Relaxed point defects in BaTa2O6 (P-31m)

Each is one defect in a periodic cell, named by the atoms that it adds and removes. Nearby atoms may have rearranged, and its site needn't be the most stable one. Unless it was free, the lattice is the bulk crystal's, which may come from another functional.

O in place of one Ba atom (Ba7O49Ta16, charge +1, atomic moments summing to 0.9 μB), loosely relaxed in r2SCAN:
72
Lattice="-5.3513 -9.2688 0 -10.7027 0 0 0 0 -11.3571" pbc="T T T"
O -5.836 -9.217 -10.095
O -6.377 -1.885 -9.756
O -11.738 -7.376 -9.749
O -14.448 -6.506 -9.666
O -5.936 -4.774 -9.669
O -8.469 -0.002 -9.704
O -9.061 -6.489 -9.588
O -11.249 -4.512 -9.63
O -9.092 -2.779 -9.641
O -3.706 -2.792 -9.62
O -6.319 -8.076 -9.469
O -0.946 -1.081 -9.547
O -3.453 0 -9.463
Ta -10.775 -6.118 -8.654
Ta -5.425 -3.182 -8.688
Ta -13.331 -7.763 -8.583
Ta -7.966 -1.506 -8.596
Ta -5.206 -6.191 -8.444
Ta -10.514 -3.12 -8.379
Ta -8.265 -7.767 -8.311
Ta -2.921 -1.513 -8.342
O -1.57 -2.72 -7.651
O -6.946 -6.538 -7.6
O -12.34 -6.369 -7.518
O -4.677 -4.703 -7.453
O -6.972 -2.912 -7.538
O -7.314 -0.001 -7.48
O -14.927 -7.522 -7.407
O -10.007 -4.602 -7.392
O -9.556 -1.747 -7.39
O -9.809 -7.373 -7.323
O -4.444 -1.933 -7.346
O -2.401 -0.016 -7.153
Ba -5.346 -9.257 -5.545
Ba -13.403 -4.736 -5.539
Ba -7.939 -4.584 -5.542
Ba -5.376 -0.043 -5.515
O -6.476 -1.995 -4.063
O -8.578 -9.254 -3.952
O -11.827 -7.372 -4.046
O -14.478 -6.604 -4.025
O -9.097 -6.487 -3.993
O -5.767 -4.715 -4.046
O -11.251 -4.595 -3.998
O -9.143 -2.794 -4.01
O -3.725 -2.735 -4.021
O -8.592 -0.064 -3.953
O -6.428 -7.466 -3.927
O -1.043 -1.76 -3.882
Ta -10.725 -6.171 -2.925
Ta -5.321 -3.143 -2.928
Ta -13.389 -7.782 -2.825
Ta -8.042 -7.728 -2.784
Ta -5.328 -6.249 -2.799
Ta -10.716 -3.068 -2.792
Ta -8.033 -1.617 -2.831
Ta -2.684 -1.513 -2.779
O -4.756 -4.657 -1.762
O -6.929 -2.886 -1.774
O -7.316 -0.066 -1.824
O -14.928 -7.405 -1.695
O -9.676 -7.379 -1.727
O -12.301 -6.525 -1.743
O -6.999 -6.396 -1.74
O -10.228 -4.667 -1.717
O -1.681 -2.869 -1.734
O -9.548 -1.995 -1.666
O -4.329 -1.888 -1.74
O -7.636 -9.256 -1.631
Ba -10.642 -9.262 -0.137
Ba -13.386 -4.738 -0.115
Ba -8.128 -4.573 -0.12

O in place of one Ba atom (Ba7O49Ta16, charge -1, atomic moments summing to 0.8 μB), loosely relaxed in r2SCAN:
72
Lattice="-5.3513 -9.2688 0 -10.7027 0 0 0 0 -11.3571" pbc="T T T"
O -1.179 -2.029 -10.967
O -13.877 -9.253 -9.645
O -11.703 -7.469 -9.639
O -6.412 -7.369 -9.648
O -9.057 -6.438 -9.637
O -14.35 -6.346 -9.578
O -5.947 -4.61 -9.634
O -6.418 -1.823 -9.633
O -1.079 -1.841 -9.624
O -11.265 -4.624 -9.537
O -9.086 -2.867 -9.532
O -3.744 -2.774 -9.538
O -3.306 -0.009 -9.53
Ta -13.377 -7.731 -8.551
Ta -5.332 -6.189 -8.553
Ta -7.972 -7.687 -8.535
Ta -10.694 -6.23 -8.529
Ta -5.407 -3.118 -8.504
Ta -8.032 -1.496 -8.531
Ta -10.602 -3.172 -8.334
Ta -2.825 -1.483 -8.333
O -12.825 -9.259 -7.366
O -7.407 -9.234 -7.369
O -14.993 -7.458 -7.438
O -9.6 -7.411 -7.388
O -12.282 -6.509 -7.383
O -6.924 -6.473 -7.361
O -4.806 -4.628 -7.387
O -6.996 -2.799 -7.392
O -1.605 -2.749 -7.433
O -9.66 -1.762 -7.366
O -10.088 -4.665 -7.295
O -4.378 -1.776 -7.294
Ba -5.304 -9.162 -5.623
Ba -10.751 -9.136 -5.604
Ba -13.401 -4.735 -5.621
Ba -7.943 -4.669 -5.604
O -11.173 -4.606 -4.055
O -8.543 -9.253 -4.043
O -11.854 -7.334 -3.996
O -9.114 -6.53 -4.017
O -3.781 -6.499 -3.961
O -5.84 -4.639 -3.978
O -9.048 -2.753 -4.041
O -3.728 -2.747 -4.046
O -6.412 -1.822 -3.996
O -11.672 -1.718 -3.953
O -13.979 -9.237 -3.89
O -6.395 -7.435 -3.905
Ta -10.702 -6.158 -2.896
Ta -10.657 -3.062 -2.891
Ta -5.326 -3.063 -2.907
Ta -2.643 -1.523 -2.887
Ta -13.404 -7.693 -2.753
Ta -8.027 -7.741 -2.826
Ta -5.351 -6.17 -2.754
Ta -8.024 -1.527 -2.825
O -12.384 -2.962 -1.93
O -12.693 -9.249 -1.763
O -9.685 -7.437 -1.758
O -7.052 -6.361 -1.763
O -10.125 -4.638 -1.773
O -4.26 -1.848 -1.759
O -12.299 -6.414 -1.716
O -4.788 -4.584 -1.713
O -6.919 -2.781 -1.74
O -9.568 -1.944 -1.721
O -2.219 -0.009 -1.732
O -4.247 -7.318 -1.639
Ba -2.661 -4.561 -0.032
Ba -8.07 -4.539 -0.048
Ba -5.266 -0.045 -0.046

O in place of one Ba atom (Ba7O49Ta16, charge -3, atomic moments summing to 0.9 μB), loosely relaxed in r2SCAN:
72
Lattice="-5.3513 -9.2688 0 -10.7027 0 0 0 0 -11.3571" pbc="T T T"
Ba -8.06 -4.578 -11.356
O -13.812 -9.242 -9.609
O -11.712 -7.407 -9.578
O -6.463 -7.299 -9.612
O -9.086 -6.392 -9.565
O -3.665 -6.334 -9.554
O -11.257 -4.597 -9.58
O -5.921 -4.571 -9.577
O -3.702 -2.775 -9.583
O -11.762 -1.839 -9.586
O -6.34 -1.779 -9.567
O -8.676 -9.217 -9.513
O -8.994 -2.848 -9.521
Ta -13.371 -7.698 -8.512
Ta -8.002 -7.657 -8.476
Ta -5.341 -6.156 -8.504
Ta -10.682 -3.027 -8.496
Ta -7.982 -1.485 -8.477
Ta -2.626 -1.498 -8.488
Ta -10.706 -6.133 -8.423
Ta -5.311 -3.065 -8.439
O -7.399 -9.214 -7.377
O -4.33 -7.491 -7.432
O -9.623 -1.756 -7.375
O -12.798 -9.217 -7.312
O -9.626 -7.373 -7.314
O -12.339 -6.419 -7.344
O -6.942 -6.425 -7.306
O -10.155 -4.578 -7.326
O -4.75 -4.623 -7.347
O -12.272 -2.73 -7.301
O -6.918 -2.743 -7.317
O -4.226 -1.829 -7.321
Ba -16.037 -9.249 -5.622
Ba -8.114 -4.574 -5.585
Ba -5.261 -0.065 -5.583
Ba -2.621 -4.516 -5.513
O -10.954 -4.651 -4.101
O -3.914 -2.537 -4.099
O -11.777 -7.412 -3.976
O -9.035 -6.567 -3.975
O -5.87 -4.649 -3.977
O -6.53 -1.86 -3.983
O -14.418 -6.451 -3.946
O -9.156 -2.717 -3.942
O -0.996 -1.704 -3.867
O -3.142 -0.009 -3.93
O -14.043 -9.234 -3.827
O -6.322 -7.516 -3.822
Ta -10.658 -6.175 -2.911
Ta -5.376 -3.061 -2.906
Ta -13.369 -7.692 -2.759
Ta -5.314 -6.168 -2.758
Ta -10.76 -3.08 -2.766
Ta -2.655 -1.586 -2.759
Ta -7.982 -7.764 -2.741
Ta -8.088 -1.532 -2.749
O -2.1 -3.627 -2.641
O -12.686 -9.249 -1.737
O -9.634 -7.377 -1.694
O -12.248 -6.468 -1.706
O -6.997 -6.354 -1.724
O -10.23 -4.661 -1.679
O -4.816 -4.581 -1.709
O -6.94 -2.789 -1.705
O -4.288 -1.926 -1.673
O -7.689 -9.262 -1.592
O -14.899 -7.288 -1.625
O -9.542 -2.003 -1.605
O -1.345 -2.318 -1.32
Ba -13.317 -4.536 -0.089
Ba -10.617 -9.25 -0.002

O in place of one Ta atom (Ba8O49Ta15, charge +1), loosely relaxed in r2SCAN:
72
Lattice="-5.3513 -9.2688 0 -10.7027 0 0 0 0 -11.3571" pbc="T T T"
O -14.23 -6.464 -9.909
O -6.366 -3.584 -9.787
O -6.577 -2.105 -9.835
O -11.226 -4.691 -9.662
O -1.114 -1.904 -9.681
O -8.348 -0.072 -9.714
O -3.118 0.001 -9.713
O -11.51 -7.615 -9.592
O -9.018 -6.485 -9.634
O -9.153 -2.828 -9.62
O -6.288 -7.458 -9.482
O -3.749 -2.936 -9.434
Ta -13.316 -7.567 -8.865
Ta -8.046 -7.793 -8.519
O -5.745 -6.506 -8.491
Ta -10.623 -6.173 -8.506
Ta -10.785 -3.141 -8.519
Ta -8.172 -1.582 -8.511
Ta -2.683 -1.57 -8.515
Ta -5.274 -3.138 -8.168
O -12.331 -6.4 -7.572
O -6.82 -6.535 -7.484
O -9.777 -1.785 -7.455
O -10.112 -4.623 -7.386
O -1.679 -2.844 -7.397
O -4.383 -1.569 -7.443
O -2.139 -0.046 -7.378
O -9.513 -7.358 -7.31
O -6.991 -2.541 -7.319
O -13.136 -9.235 -7.183
O -14.269 -8.263 -7.241
O -4.851 -4.475 -7.074
Ba -7.944 -4.699 -5.67
Ba -10.772 -9.187 -5.612
Ba -5.448 -9.22 -5.615
Ba -13.345 -4.779 -5.637
O -6.521 -7.374 -3.993
O -11.861 -7.35 -4.01
O -9.156 -6.466 -3.964
O -3.831 -6.513 -3.973
O -11.259 -4.606 -3.978
O -9.035 -2.833 -3.965
O -3.711 -2.834 -3.954
O -11.746 -1.822 -3.981
O -8.581 -0.023 -3.973
O -3.276 -0.01 -3.96
O -5.959 -4.634 -3.924
O -6.355 -1.818 -3.947
Ta -10.677 -3.072 -2.873
Ta -7.991 -1.552 -2.851
Ta -2.666 -1.552 -2.856
Ta -13.438 -7.733 -2.839
Ta -8.095 -7.721 -2.835
Ta -10.776 -6.162 -2.842
Ta -5.41 -6.2 -2.819
Ta -5.331 -3.115 -2.834
O -4.374 -7.52 -1.751
O -12.805 -9.26 -1.734
O -7.499 -9.258 -1.722
O -9.725 -7.441 -1.727
O -12.398 -6.456 -1.731
O -7.021 -6.499 -1.693
O -4.797 -4.68 -1.717
O -10.229 -4.628 -1.711
O -6.931 -2.788 -1.705
O -12.254 -2.72 -1.714
O -9.598 -1.853 -1.717
O -4.226 -1.918 -1.677
Ba -8.16 -4.658 -0.087
Ba -2.68 -4.473 -0.054
Ba -5.342 -0.103 -0.073
Ba -10.704 -0.046 -0.028

O in place of one Ta atom (Ba8O49Ta15, charge +3), loosely relaxed in r2SCAN:
72
Lattice="-5.3513 -9.2688 0 -10.7027 0 0 0 0 -11.3571" pbc="T T T"
O -14.399 -6.533 -9.957
O -11.553 -7.471 -9.787
O -6.482 -2.159 -9.829
O -8.277 -0.098 -9.781
O -11.218 -4.617 -9.711
O -6.276 -3.604 -9.713
O -9.069 -2.842 -9.62
O -11.754 -1.837 -9.621
O -3.289 -0.034 -9.619
O -6.367 -7.274 -9.489
O -8.942 -6.383 -9.549
O -3.662 -2.923 -9.352
Ta -13.334 -7.562 -8.986
Ta -10.708 -6.119 -8.594
Ta -8.253 -7.866 -8.483
O -5.908 -6.482 -8.496
Ta -10.706 -3.116 -8.524
Ta -8.09 -1.577 -8.547
Ta -2.588 -1.592 -8.419
Ta -5.182 -3.106 -8.078
O -12.412 -6.357 -7.688
O -6.819 -6.503 -7.498
O -7.294 -9.209 -7.443
O -14.322 -8.257 -7.361
O -9.738 -7.527 -7.398
O -10.136 -4.66 -7.41
O -9.644 -1.839 -7.432
O -12.258 -2.807 -7.324
O -6.88 -2.423 -7.288
O -4.2 -1.631 -7.253
O -13.177 -9.158 -7.243
O -4.858 -4.539 -7.087
Ba -13.3 -4.786 -5.609
Ba -8.039 -4.498 -5.59
Ba -10.915 -9.265 -5.545
Ba -10.665 -0.08 -5.538
O -13.78 -9.25 -4.027
O -6.511 -7.5 -3.97
O -11.835 -7.265 -4.042
O -3.841 -6.522 -3.988
O -9.101 -6.445 -3.951
O -11.189 -4.568 -3.993
O -9.106 -2.689 -3.994
O -6.407 -1.938 -3.971
O -1.111 -1.842 -3.963
O -6.02 -4.712 -3.911
O -3.752 -2.909 -3.924
O -3.374 -0.058 -3.918
Ta -13.402 -7.682 -2.856
Ta -8.119 -7.774 -2.838
Ta -5.437 -6.274 -2.832
Ta -10.729 -6.131 -2.849
Ta -5.369 -3.197 -2.821
Ta -10.695 -3.042 -2.839
Ta -2.721 -1.592 -2.842
Ta -7.975 -1.513 -2.836
O -15.044 -7.542 -1.764
O -12.379 -6.398 -1.76
O -12.79 -9.224 -1.745
O -9.736 -7.439 -1.732
O -7.013 -6.608 -1.663
O -4.896 -4.748 -1.681
O -10.169 -4.596 -1.722
O -6.94 -2.753 -1.68
O -12.267 -2.739 -1.689
O -9.602 -1.802 -1.722
O -2.222 -0.045 -1.689
O -4.247 -2.025 -1.643
Ba -8.071 -4.654 -0.128
Ba -2.759 -4.479 -0.073
Ba -5.356 -0.14 -0.138
Ba -10.705 -0.033 -0.088

O in place of one Ta atom (Ba8O49Ta15, charge -1), loosely relaxed in r2SCAN:
72
Lattice="-5.3513 -9.2688 0 -10.7027 0 0 0 0 -11.3571" pbc="T T T"
Ba -7.898 -4.536 -11.353
Ba -15.841 -9.049 -11.259
Ba -2.872 -4.771 -11.283
Ba -5.597 -0.255 -11.261
O -14.372 -6.887 -10.043
O -11.645 -7.492 -9.751
O -8.37 -0.275 -9.776
O -8.574 -9.168 -9.735
O -6.515 -7.068 -9.743
O -9.152 -6.315 -9.685
O -11.422 -4.543 -9.622
O -9.07 -2.948 -9.586
O -6.365 -2.309 -9.625
O -11.659 -1.689 -9.578
O -3.622 -2.836 -9.479
O -6.061 -4.814 -9.35
O -5.946 -6.141 -8.754
Ta -13.591 -7.82 -8.653
Ta -10.903 -6.157 -8.672
Ta -8.223 -7.655 -8.607
Ta -10.643 -3.058 -8.478
Ta -7.839 -1.67 -8.498
Ta -2.596 -1.468 -8.524
Ta -5.141 -3.199 -8.139
O -6.962 -6.23 -7.674
O -15.024 -8.045 -7.571
O -12.497 -6.485 -7.577
O -7.158 -0.124 -7.61
O -7.496 -9.08 -7.458
O -9.681 -7.331 -7.435
O -10.346 -4.631 -7.351
O -1.537 -2.564 -7.301
O -9.455 -1.974 -7.32
O -4.216 -1.669 -7.341
O -4.484 -4.571 -7.187
O -6.802 -2.84 -7.183
Ba -10.745 -9.186 -5.687
Ba -13.095 -4.654 -5.693
Ba -8.234 -4.536 -5.676
Ba -10.763 -0.124 -5.727
O -13.927 -9.174 -3.997
O -6.442 -7.458 -3.981
O -11.797 -7.295 -4.018
O -9.071 -6.54 -3.951
O -3.785 -6.327 -3.993
O -11.056 -4.612 -3.939
O -6.087 -4.567 -3.926
O -3.734 -2.866 -3.908
O -9.061 -2.709 -3.91
O -11.744 -1.921 -3.895
O -6.39 -1.726 -3.92
O -3.224 -0.091 -3.923
Ta -13.421 -7.596 -2.899
Ta -5.448 -6.14 -2.915
Ta -8.04 -7.809 -2.804
Ta -10.657 -6.189 -2.798
Ta -5.37 -3.051 -2.841
Ta -2.643 -1.613 -2.772
Ta -8.025 -1.43 -2.832
Ta -10.651 -3.093 -2.717
O -4.332 -7.335 -1.785
O -12.338 -6.375 -1.765
O -12.9 -9.123 -1.721
O -9.693 -7.567 -1.74
O -7.009 -6.514 -1.718
O -10.035 -4.67 -1.668
O -4.956 -4.609 -1.694
O -12.307 -2.918 -1.668
O -6.94 -2.609 -1.656
O -4.259 -1.875 -1.662
O -9.626 -1.777 -1.662
O -2.016 -0.063 -1.712

O in place of one Ta atom (Ba8O49Ta15, charge -3), loosely relaxed in r2SCAN:
72
Lattice="-5.3513 -9.2688 0 -10.7027 0 0 0 0 -11.3571" pbc="T T T"
Ba -10.76 -9.228 -11.304
Ba -13.268 -4.467 -11.273
Ba -8.276 -4.512 -11.31
Ba -10.582 -0.323 -11.284
O -8.994 -6.665 -9.764
O -11.011 -4.674 -9.761
O -9.226 -2.463 -9.789
O -6.336 -7.679 -9.659
O -6.368 -4.464 -9.707
O -1.238 -2.05 -9.73
O -3.266 -0.178 -9.688
O -6.491 -1.622 -9.595
O -11.576 -7.531 -9.462
O -3.903 -2.986 -9.549
O -14.132 -8.959 -9.433
O -13.969 -6.067 -9.444
Ta -8.045 -7.952 -8.624
O -5.633 -6.92 -8.608
Ta -10.563 -6.161 -8.573
Ta -5.618 -3.334 -8.51
Ta -10.651 -3.021 -8.541
Ta -8.016 -1.306 -8.501
Ta -13.427 -7.413 -8.35
Ta -2.835 -1.778 -8.433
O -9.857 -4.527 -7.557
O -6.652 -6.906 -7.54
O -12.368 -3.002 -7.452
O -7.266 -2.778 -7.453
O -9.809 -1.656 -7.465
O -12.686 -9.231 -7.354
O -4.415 -1.796 -7.387
O -2.177 -0.186 -7.414
O -9.349 -7.311 -7.341
O -11.995 -6.33 -7.3
O -5.23 -4.45 -7.094
O -14.464 -7.203 -6.827
Ba -7.674 -4.849 -5.916
Ba -10.652 -9.178 -5.77
Ba -5.319 -8.975 -5.842
Ba -3.003 -4.832 -5.84
O -8.557 -9.215 -3.984
O -9.135 -6.461 -3.997
O -11.371 -4.665 -4.039
O -9.011 -2.892 -4.036
O -3.687 -2.769 -3.966
O -11.696 -1.753 -4.037
O -11.837 -7.499 -3.941
O -6.444 -7.307 -3.949
O -5.867 -4.601 -3.893
O -6.338 -1.773 -3.945
O -8.642 -0.026 -3.929
O -3.767 -6.466 -3.833
Ta -10.696 -3.12 -3.031
Ta -10.762 -6.199 -2.914
Ta -8.016 -1.586 -2.903
Ta -2.618 -1.504 -2.896
Ta -13.437 -7.756 -2.767
Ta -8.041 -7.679 -2.828
Ta -5.295 -3.049 -2.816
Ta -5.369 -6.141 -2.703
O -7.408 -9.216 -1.757
O -9.687 -7.438 -1.76
O -10.235 -4.652 -1.818
O -12.248 -2.744 -1.809
O -9.606 -1.962 -1.791
O -4.382 -7.507 -1.655
O -12.345 -6.518 -1.695
O -7.041 -6.381 -1.688
O -4.715 -4.596 -1.678
O -6.931 -2.8 -1.735
O -4.218 -1.785 -1.721
O -7.542 -0.062 -1.678

O in place of one Ta atom (Ba8O49Ta15, charge -5), loosely relaxed in r2SCAN:
72
Lattice="-5.3513 -9.2688 0 -10.7027 0 0 0 0 -11.3571" pbc="T T T"
Ba -10.795 -9.233 -11.202
Ba -8.335 -4.507 -11.225
Ba -13.12 -4.421 -11.219
Ba -10.436 -0.303 -11.21
O -6.947 -8.155 -10.322
O -10.876 -4.619 -9.751
O -9.208 -2.403 -9.755
O -1.277 -2.088 -9.769
O -6.375 -4.463 -9.696
O -13.876 -8.964 -9.565
O -11.529 -7.36 -9.567
O -14.036 -6.083 -9.6
O -3.922 -3.013 -9.574
O -8.774 -6.405 -9.482
O -6.449 -1.648 -9.519
O -3.6 -0.146 -9.399
O -5.956 -7.578 -9.331
Ta -7.752 -7.82 -8.477
Ta -13.408 -7.34 -8.461
Ta -10.466 -6.194 -8.472
Ta -5.604 -3.351 -8.502
Ta -10.698 -3.032 -8.5
Ta -2.885 -1.689 -8.518
Ta -8.019 -1.294 -8.447
O -12.351 -3.004 -7.466
O -9.79 -1.621 -7.464
O -1.951 -0.258 -7.519
O -9.56 -7.513 -7.384
O -12.087 -6.244 -7.36
O -9.916 -4.503 -7.449
O -7.21 -2.728 -7.389
O -12.743 -9.166 -7.316
O -4.301 -1.949 -7.271
O -5.271 -4.495 -7.089
O -14.572 -7.135 -7.043
O -7.001 -6.982 -6.985
Ba -5.365 -8.82 -5.906
Ba -7.674 -4.835 -5.879
Ba -3.051 -4.765 -5.912
Ba -5.3 -0.026 -5.819
O -1.023 -1.753 -4.054
O -8.586 -9.189 -3.957
O -11.358 -4.68 -4.044
O -9.028 -2.88 -4.042
O -3.722 -2.756 -3.957
O -11.79 -7.52 -3.929
O -9.093 -6.446 -3.939
O -6.358 -1.801 -3.932
O -8.63 -0.018 -3.939
O -6.394 -7.359 -3.842
O -3.756 -6.461 -3.842
O -5.854 -4.611 -3.845
Ta -10.718 -3.113 -3.054
Ta -10.734 -6.199 -2.893
Ta -8.032 -1.58 -2.907
Ta -2.638 -1.491 -2.908
Ta -13.413 -7.746 -2.79
Ta -8.014 -7.677 -2.767
Ta -5.307 -3.052 -2.766
Ta -5.346 -6.137 -2.647
O -7.402 -9.237 -1.752
O -10.242 -4.632 -1.815
O -12.278 -2.764 -1.845
O -9.635 -1.95 -1.814
O -9.675 -7.419 -1.705
O -12.336 -6.502 -1.707
O -7.036 -6.326 -1.666
O -6.952 -2.796 -1.716
O -4.234 -1.761 -1.714
O -7.545 -0.058 -1.687
O -4.333 -7.487 -1.639
O -4.676 -4.578 -1.643

O in place of one Ta atom (Ba8O49Ta15, charge +2, atomic moments summing to 0.9 μB), loosely relaxed in r2SCAN:
72
Lattice="-5.3513 -9.2688 0 -10.7027 0 0 0 0 -11.3571" pbc="T T T"
O -14.386 -6.524 -9.943
O -11.558 -7.495 -9.757
O -6.479 -2.146 -9.812
O -8.284 -0.098 -9.782
O -11.228 -4.62 -9.699
O -6.285 -3.621 -9.707
O -8.964 -6.4 -9.563
O -9.075 -2.836 -9.624
O -11.739 -1.822 -9.614
O -3.275 -0.027 -9.625
O -6.366 -7.312 -9.494
O -3.649 -2.922 -9.361
Ta -13.346 -7.564 -8.959
Ta -10.708 -6.125 -8.586
Ta -8.238 -7.857 -8.484
O -5.913 -6.478 -8.497
Ta -10.698 -3.114 -8.522
Ta -8.084 -1.572 -8.545
Ta -2.59 -1.587 -8.425
Ta -5.188 -3.108 -8.102
O -12.409 -6.347 -7.676
O -6.857 -6.476 -7.494
O -7.308 -9.215 -7.437
O -14.352 -8.256 -7.365
O -9.722 -7.514 -7.388
O -10.115 -4.659 -7.414
O -9.641 -1.851 -7.424
O -13.172 -9.161 -7.259
O -12.263 -2.811 -7.332
O -6.881 -2.426 -7.285
O -4.217 -1.615 -7.28
O -4.84 -4.525 -7.1
Ba -13.306 -4.776 -5.607
Ba -8.017 -4.491 -5.6
Ba -5.574 -0.003 -5.561
Ba -10.671 -0.08 -5.544
O -13.788 -9.257 -4.026
O -6.503 -7.499 -3.968
O -11.823 -7.28 -4.041
O -3.828 -6.522 -3.988
O -11.202 -4.571 -3.991
O -9.117 -2.697 -3.998
O -6.414 -1.943 -3.973
O -1.116 -1.842 -3.96
O -9.092 -6.434 -3.948
O -6.002 -4.71 -3.916
O -3.755 -2.895 -3.93
O -3.378 -0.052 -3.917
Ta -13.392 -7.69 -2.859
Ta -10.726 -6.132 -2.853
Ta -8.115 -7.771 -2.837
Ta -5.431 -6.272 -2.835
Ta -5.364 -3.188 -2.821
Ta -10.703 -3.048 -2.838
Ta -2.72 -1.587 -2.835
Ta -7.991 -1.526 -2.839
O -15.036 -7.535 -1.766
O -12.373 -6.413 -1.755
O -12.797 -9.236 -1.747
O -9.731 -7.442 -1.732
O -7.008 -6.594 -1.671
O -4.882 -4.742 -1.688
O -10.174 -4.6 -1.721
O -6.949 -2.766 -1.688
O -12.274 -2.744 -1.685
O -9.607 -1.811 -1.716
O -2.204 -0.039 -1.691
O -4.253 -2.01 -1.643
Ba -8.072 -4.66 -0.12
Ba -2.751 -4.488 -0.075
Ba -5.368 -0.141 -0.123
Ba -10.691 -0.022 -0.08

O in place of one Ta atom (Ba8O49Ta15, charge -2, atomic moments summing to 0.9 μB), loosely relaxed in r2SCAN:
72
Lattice="-5.3513 -9.2688 0 -10.7027 0 0 0 0 -11.3571" pbc="T T T"
Ba -7.971 -4.699 -11.299
Ba -5.397 -8.962 -11.201
Ba -2.864 -4.738 -11.247
Ba -5.242 -0.104 -11.221
O -14.393 -6.926 -10.024
O -8.243 -9.047 -9.758
O -6.568 -6.817 -9.763
O -5.648 -4.683 -9.798
O -6.387 -2.132 -9.755
O -11.768 -7.528 -9.742
O -3.598 -2.619 -9.701
O -8.621 -0.294 -9.695
O -9.175 -6.338 -9.553
O -11.444 -4.617 -9.57
O -11.564 -1.744 -9.592
O -9.065 -3.074 -9.536
O -5.559 -5.983 -9.189
Ta -2.531 -1.326 -8.662
Ta -10.91 -6.269 -8.63
Ta -7.895 -1.732 -8.613
Ta -13.637 -7.888 -8.535
Ta -10.693 -3.147 -8.394
Ta -5.078 -3.103 -8.352
Ta -8.058 -7.438 -8.257
O -7.314 -0.171 -7.579
O -15.102 -7.923 -7.492
O -12.53 -6.595 -7.496
O -4.216 -1.565 -7.529
O -7.432 -9.09 -7.391
O -9.822 -7.507 -7.438
O -4.309 -4.441 -7.438
O -10.454 -4.722 -7.263
O -6.735 -2.863 -7.349
O -1.542 -2.543 -7.329
O -9.439 -2.094 -7.282
O -7.279 -6.25 -7.176
Ba -13.121 -4.66 -5.74
Ba -8.205 -4.393 -5.689
Ba -10.729 -0.211 -5.712
Ba -5.462 -0.037 -5.719
O -11.719 -7.358 -3.961
O -3.702 -6.402 -3.964
O -6.034 -4.674 -3.957
O -3.796 -2.847 -3.952
O -13.891 -9.216 -3.948
O -6.386 -7.558 -3.936
O -9.029 -6.442 -3.9
O -11.156 -4.585 -3.888
O -9.176 -2.664 -3.883
O -6.482 -1.856 -3.949
O -1.124 -1.886 -3.881
O -3.302 -0.041 -3.918
Ta -5.367 -6.216 -2.919
Ta -5.418 -3.131 -2.861
Ta -8.029 -7.772 -2.821
Ta -13.344 -7.672 -2.836
Ta -10.655 -6.15 -2.791
Ta -2.743 -1.592 -2.8
Ta -8.053 -1.487 -2.759
Ta -10.726 -3.048 -2.678
O -14.975 -7.429 -1.759
O -12.75 -9.21 -1.707
O -9.64 -7.455 -1.681
O -6.933 -6.556 -1.703
O -12.307 -6.398 -1.717
O -4.863 -4.67 -1.743
O -1.696 -2.866 -1.655
O -7.029 -2.81 -1.709
O -4.37 -1.888 -1.704
O -2.162 -0.06 -1.681
O -10.09 -4.608 -1.637
O -9.688 -1.725 -1.627

O in place of one Ta atom (Ba8O49Ta15, charge -4, atomic moments summing to 0.9 μB), loosely relaxed in r2SCAN:
72
Lattice="-5.3513 -9.2688 0 -10.7027 0 0 0 0 -11.3571" pbc="T T T"
Ba -10.444 -0.39 -11.289
Ba -8.286 -4.455 -11.226
Ba -13.162 -4.43 -11.233
Ba -5.421 -0.006 -11.217
O -6.891 -7.991 -10.261
O -10.936 -4.614 -9.753
O -9.233 -2.42 -9.765
O -1.269 -2.045 -9.771
O -13.982 -8.966 -9.568
O -11.549 -7.366 -9.611
O -14.069 -6.078 -9.591
O -6.342 -4.538 -9.645
O -3.923 -2.98 -9.581
O -6.49 -1.685 -9.584
O -8.773 -6.371 -9.464
O -5.95 -7.459 -9.418
O -3.538 -0.1 -9.441
Ta -13.442 -7.356 -8.471
Ta -10.529 -6.162 -8.546
Ta -5.599 -3.354 -8.497
Ta -10.712 -3.013 -8.491
Ta -2.889 -1.665 -8.535
Ta -8.027 -1.3 -8.491
Ta -7.875 -7.764 -8.327
O -1.873 -0.204 -7.576
O -9.947 -4.505 -7.463
O -12.372 -2.967 -7.467
O -9.781 -1.633 -7.459
O -12.724 -9.169 -7.382
O -9.595 -7.53 -7.398
O -12.093 -6.27 -7.377
O -7.213 -2.721 -7.413
O -4.308 -1.862 -7.297
O -14.614 -7.174 -7.065
O -5.233 -4.448 -7.064
O -7.03 -6.937 -6.933
Ba -5.336 -8.874 -5.856
Ba -3.02 -4.784 -5.897
Ba -7.704 -4.74 -5.843
Ba -5.376 -0.029 -5.792
O -9.016 -2.887 -4.054
O -11.361 -4.687 -4.035
O -11.701 -1.748 -4.048
O -8.583 -9.203 -3.947
O -11.79 -7.521 -3.919
O -9.087 -6.445 -3.93
O -3.69 -2.782 -3.944
O -6.337 -1.84 -3.941
O -8.595 -0.035 -3.947
O -6.397 -7.375 -3.829
O -3.756 -6.491 -3.83
O -5.841 -4.636 -3.833
Ta -10.705 -3.128 -3.057
Ta -10.728 -6.21 -2.879
Ta -8.002 -1.597 -2.915
Ta -2.619 -1.498 -2.902
Ta -13.404 -7.761 -2.769
Ta -8.02 -7.687 -2.763
Ta -5.277 -3.079 -2.761
Ta -5.345 -6.164 -2.638
O -10.228 -4.644 -1.812
O -12.241 -2.753 -1.831
O -9.59 -1.995 -1.813
O -7.395 -9.241 -1.732
O -9.679 -7.441 -1.699
O -12.336 -6.514 -1.694
O -6.919 -2.8 -1.712
O -4.207 -1.788 -1.703
O -7.542 -0.08 -1.679
O -15.04 -7.523 -1.627
O -7.031 -6.353 -1.64
O -4.667 -4.605 -1.631
